Relaxed point defects in GaBF4 (I-42m)

Each is one defect in a periodic cell, named by the atoms that it adds and removes. Nearby atoms may have rearranged, and its site needn't be the most stable one. Unless it was free, the lattice is the bulk crystal's, which may come from another functional.

One Ga vacancy (B8F32Ga7, charge -1), loosely relaxed in r2SCAN:
47
Lattice="5.2176 5.2176 -6.7574 5.2176 5.2176 6.7574 5.2176 -5.2176 -6.7574" pbc="T T T"
F 9.601 -0.805 -10.835
F 11.238 0.824 -10.828
Ga 7.795 2.65 -10.08
B 10.42 0.005 -10.047
F 9.616 0.818 -9.205
F 8.68 -1.746 -7.702
F 7.017 1.837 -7.427
F 8.636 3.457 -7.4
Ga 5.227 -0.004 -6.766
Ga 10.429 -0.004 -6.767
Ga 10.46 5.213 -6.761
B 7.842 2.616 -6.594
F 7.004 -1.827 -6.123
F 12.242 3.413 -6.121
F 8.682 1.751 -5.842
F 7.087 3.35 -5.68
F 4.361 -0.746 -4.213
F 6.084 0.757 -4.202
F 9.682 4.363 -4.213
F 11.188 6.088 -4.188
B 10.433 0 -3.478
Ga 7.788 -2.646 -3.432
B 5.217 0.006 -3.388
Ga 13.066 2.634 -3.428
B 10.428 5.221 -3.383
Ga 7.856 2.585 -3.336
F 9.62 0.821 -2.692
F 5.968 -0.857 -2.569
F 4.459 0.87 -2.574
F 11.286 4.462 -2.566
F 9.567 5.975 -2.563
F 6.01 4.407 -2.453
F 1.874 1.853 -1.092
F 8.567 8.563 -1.087
F 6.966 6.953 -0.941
F 7.056 1.796 -0.664
F 8.688 3.403 -0.633
B 2.619 2.611 -0.191
B 7.815 7.808 -0.188
B 7.827 2.628 0.169
F 3.412 1.782 0.624
F 8.648 7.019 0.628
F 6.972 3.483 0.914
F 8.553 1.87 1.086
F 4.406 4.403 2.447
F 6.026 6.018 2.433
F 6.025 4.403 4.074

One F vacancy (B8F31Ga8, charge +1), loosely relaxed in r2SCAN:
47
Lattice="5.2176 5.2176 -6.7574 5.2176 5.2176 6.7574 5.2176 -5.2176 -6.7574" pbc="T T T"
F 9.663 -0.771 -10.766
B 10.256 -0.167 -9.757
F 9.75 0.94 -9.255
F 8.624 -1.808 -7.821
F 7.001 -3.431 -7.74
F 7.168 1.706 -7.572
F 8.714 3.383 -7.58
B 7.838 -2.592 -6.938
Ga 5.26 0.008 -6.802
B 7.897 2.59 -6.772
Ga 10.463 0.038 -6.425
F 7.042 -1.774 -6.134
F 7.028 3.398 -6.006
F 12.354 3.533 -6.034
F 8.708 1.85 -5.854
F 4.466 -0.852 -4.236
F 6.053 0.801 -4.244
F 9.577 4.464 -4.218
F 11.247 6.035 -4.237
Ga 7.9 2.524 -3.498
B 5.249 -0.012 -3.421
B 10.42 5.249 -3.41
Ga 7.758 7.733 -3.271
B 10.311 -0.12 -3.19
F 6.071 -0.794 -2.582
F 4.41 0.796 -2.621
F 11.212 4.416 -2.596
F 9.637 6.092 -2.588
F 6.161 4.569 -2.505
F 9.56 0.755 -2.388
F 8.585 8.567 -1.065
F 6.934 1.938 -0.792
F 8.62 3.475 -0.82
F 6.971 6.972 -0.734
B 7.853 7.85 -0.063
Ga 5.23 0.022 -0.043
B 7.812 2.683 -0.001
F 3.434 1.836 0.633
F 8.731 7.126 0.741
F 8.602 1.834 0.803
F 7.061 3.523 0.885
F 5.866 5.852 2.65
F 4.259 4.248 2.825
Ga 7.733 2.699 3.239
Ga 7.664 7.649 3.406
F 5.949 4.351 4.397
Ga 5.228 5.203 6.674

One F vacancy (B8F31Ga8, charge -1), loosely relaxed in r2SCAN:
47
Lattice="5.2176 5.2176 -6.7574 5.2176 5.2176 6.7574 5.2176 -5.2176 -6.7574" pbc="T T T"
Ga 10.73 0.298 -12.76
F 9.818 0.99 -9.427
F 6.994 1.903 -7.388
F 8.595 3.538 -7.378
Ga 10.454 0.022 -6.864
B 13.054 2.623 -6.912
Ga 10.518 5.167 -6.737
B 7.84 2.669 -6.57
F 6.758 -2.063 -6.199
F 12.217 3.414 -6.064
F 8.702 1.819 -5.849
F 7.088 3.406 -5.635
F 11.344 0.913 -4.35
F 4.368 -0.838 -4.108
F 6.056 0.706 -4.088
F 9.569 4.391 -4.11
F 4.484 4.453 -4.14
F 11.145 6.051 -4.087
Ga 7.175 7.164 -3.724
Ga 13.056 2.647 -3.514
B 5.411 5.401 -3.535
B 5.161 -0.016 -3.281
Ga 7.869 2.495 -3.251
B 10.403 5.168 -3.281
Ga 12.926 7.869 -3.248
F 9.618 0.805 -2.833
F 6.234 4.599 -2.674
F 4.35 0.885 -2.566
F 11.273 4.323 -2.567
F 5.861 -0.809 -2.357
F 9.634 5.884 -2.35
F 1.888 1.887 -1.327
F 7.008 7.005 -0.931
F 8.641 8.634 -0.919
F 3.446 3.445 -0.712
F 7.114 1.771 -0.633
F 8.754 3.368 -0.615
B 2.513 2.514 -0.237
Ga 10.377 5.303 0.036
B 7.878 2.618 0.188
F 3.158 1.542 0.557
F 8.62 7.004 0.699
F 7.031 3.475 0.917
F 8.614 1.856 1.116
F 4.524 4.523 2.18
B 5.256 5.258 3.126
F 6.022 4.396 3.921

One F vacancy (B8F31Ga8, charge -2, atomic moments summing to 0.4 μB), relaxed in r2SCAN:
47
Lattice="5.2176 5.2176 -6.7574 5.2176 5.2176 6.7574 5.2176 -5.2176 -6.7574" pbc="T T T"
Ga 10.924 0.863 -12.091
Ga 9.102 2.348 -10.471
Ga 12.001 1.907 -10.207
F 9.606 0.553 -8.861
F 7.086 -3.204 -7.874
F 13.606 3.536 -7.926
F 12.072 1.836 -7.746
F 7.042 1.622 -7.474
F 8.623 3.293 -7.455
B 7.974 -2.422 -7.125
B 12.935 2.736 -7.04
B 7.813 2.476 -6.659
Ga 10.331 5.226 -6.697
F 7.283 -1.412 -6.426
F 12.112 3.515 -6.175
F 8.649 1.676 -5.827
F 6.978 3.236 -5.837
F 4.228 -0.303 -4.286
F 11.173 6.087 -4.226
F 6.274 0.704 -4.126
F 9.777 4.293 -4.109
F 4.384 4.219 -3.822
Ga 13.016 2.656 -3.512
B 5.164 0.253 -3.395
B 10.479 5.264 -3.351
Ga 7.918 2.538 -3.313
B 5.244 5.133 -3.087
F 4.572 1.324 -2.708
F 9.546 0.864 -2.617
F 5.563 -0.713 -2.45
F 11.388 4.589 -2.485
F 9.587 5.972 -2.539
F 6.146 4.33 -2.345
F 3.642 3.419 -1.267
F 6.776 1.806 -0.96
F 8.71 3.021 -0.736
Ga 10.533 5.252 -0.153
B 7.69 2.359 -0.031
Ga 5.179 5.032 0.319
F 3.499 2.01 0.525
F 8.592 7.194 0.516
F 8.218 1.31 0.736
F 7.029 3.269 0.806
F 4.387 4.346 2.631
F 6.002 5.953 2.57
B 5.174 5.174 3.458
F 5.954 4.465 4.332

One interstitial Ga atom (B8F32Ga9, charge +1), loosely relaxed in r2SCAN:
49
Lattice="5.2176 5.2176 -6.7574 5.2176 5.2176 6.7574 5.2176 -5.2176 -6.7574" pbc="T T T"
F 11.062 0.68 -11.063
F 9.427 -0.892 -10.853
B 10.282 -0.006 -10.14
F 9.469 0.906 -9.407
F 8.445 -1.951 -7.784
F 7.212 1.944 -7.776
F 8.516 3.818 -7.632
F 12.006 1.714 -7.384
B 7.804 2.862 -6.875
Ga 5.422 -0.043 -6.769
Ga 10.224 0.037 -6.763
Ga 15.453 5.188 -6.76
F 6.798 3.507 -6.127
F 6.982 -2.172 -6.022
F 8.667 2.184 -6.011
F 12.43 3.274 -5.745
F 9.822 4.499 -4.305
F 9.104 -0.871 -4.153
F 4.938 -0.764 -4.244
F 10.704 0.76 -4.246
F 6.548 0.863 -4.15
F 11.415 6.113 -4.125
B 5.763 0.002 -3.381
B 9.883 -0.006 -3.383
Ga 13.028 2.815 -3.376
Ga 7.835 2.856 -3.378
B 10.588 5.216 -3.394
Ga 7.812 7.579 -3.37
Ga 13.038 7.597 -3.376
F 11.43 4.334 -2.659
F 6.539 -0.857 -2.602
F 9.102 0.85 -2.604
F 4.923 0.761 -2.53
F 5.842 4.502 -2.475
F 9.798 5.913 -2.487
F 1.9 1.405 -0.87
F 6.97 2.184 -0.751
F 8.666 8.244 -0.754
F 8.852 3.49 -0.66
B 2.624 2.359 -0.122
Ga 5.404 0.033 -0.009
B 7.842 2.865 0.1
B 7.803 7.572 0.114
F 3.628 1.715 0.629
F 7.136 3.838 0.844
F 8.523 6.614 0.862
F 8.433 1.958 1.012
Ga 7.823 5.241 3.33
F 5.508 4.453 4.226

One interstitial Ga atom (B8F32Ga9, charge +3), loosely relaxed in r2SCAN:
49
Lattice="5.2176 5.2176 -6.7574 5.2176 5.2176 6.7574 5.2176 -5.2176 -6.7574" pbc="T T T"
F 9.539 -0.754 -11.079
B 10.405 -0.006 -10.198
F 9.593 0.795 -9.377
F 6.932 1.872 -7.593
F 12.196 1.902 -7.516
F 13.855 3.471 -7.506
F 8.354 3.767 -7.51
B 13.052 2.648 -6.697
B 7.586 2.536 -6.61
Ga 10.73 5.237 -6.569
Ga 15.349 5.186 -6.556
F 8.65 1.923 -6.055
F 7.024 -1.906 -6.028
F 6.814 3.276 -5.769
F 12.285 3.505 -5.826
F 4.512 -1.021 -4.375
F 11.117 1.012 -4.388
F 11.322 5.957 -4.342
F 9.613 4.444 -4.242
F 6.018 5.992 -4.243
F 5.882 0.805 -4.114
Ga 13.013 2.922 -3.578
Ga 13.067 7.493 -3.571
B 5.261 -0.247 -3.544
B 10.382 0.238 -3.542
B 10.461 5.216 -3.45
Ga 7.794 2.704 -3.246
Ga 7.862 7.714 -3.244
F 5.917 -0.901 -2.556
F 4.037 0.546 -2.65
F 5.925 4.332 -2.64
F 11.28 4.413 -2.637
F 9.738 6.098 -2.638
F 9.729 0.892 -2.549
Ga 2.598 0.009 -1.689
F 3.492 3.343 -0.845
F 8.669 3.3 -0.762
F 2.065 1.448 -0.723
F 7.006 1.736 -0.74
Ga 5.35 5.25 -0.139
Ga 10.298 5.18 -0.146
B 7.816 2.559 0.063
B 2.857 2.693 0.157
F 8.588 1.705 0.934
F 7.049 3.391 0.876
F 8.612 7.039 0.871
F 3.642 1.954 0.986
F 4.528 4.41 2.651
F 6.394 4.677 4.087

One interstitial F atom (B8F33Ga8, charge -1), loosely relaxed in r2SCAN:
49
Lattice="5.2176 5.2176 -6.7574 5.2176 5.2176 6.7574 5.2176 -5.2176 -6.7574" pbc="T T T"
F 9.562 -0.711 -11.044
F 11.15 0.892 -10.899
B 10.334 0.029 -10.137
F 9.547 0.766 -9.246
F 12.123 1.714 -7.696
F 8.46 3.649 -7.561
F 6.922 1.945 -7.5
Ga 10.276 0.04 -6.86
Ga 5.373 -0.027 -6.845
B 7.753 2.768 -6.731
Ga 10.59 5.249 -6.66
Ga 15.503 5.191 -6.664
F 6.975 -1.989 -6.005
F 8.655 1.981 -5.996
F 12.131 3.295 -6.032
F 6.964 3.52 -5.829
F 9.065 -0.699 -4.347
F 6.563 0.687 -4.337
F 11.314 5.94 -4.289
F 4.961 -0.906 -4.112
F 10.682 0.888 -4.14
F 9.736 4.321 -4.14
B 5.756 -0.002 -3.403
B 9.889 -0.015 -3.425
Ga 7.798 2.716 -3.367
B 10.541 5.201 -3.385
Ga 7.855 7.714 -3.381
F 2.602 -0.007 -3.314
F 5.007 0.93 -2.679
F 5.926 4.387 -2.607
F 9.72 6.067 -2.634
F 6.564 -0.717 -2.492
F 9.096 0.698 -2.499
F 11.335 4.485 -2.482
F 8.706 3.485 -0.927
F 1.99 1.563 -0.805
F 8.648 8.414 -0.778
F 6.992 1.978 -0.725
F 3.498 3.297 -0.743
B 2.681 2.46 0.023
B 7.911 2.763 -0.007
B 7.72 7.661 -0.041
F 8.74 1.94 0.768
F 7.218 3.665 0.811
F 8.397 6.759 0.791
F 3.487 1.725 0.923
Ga 7.804 3.227 3.388
Ga 7.823 7.198 3.378
F 5.425 4.264 4.042
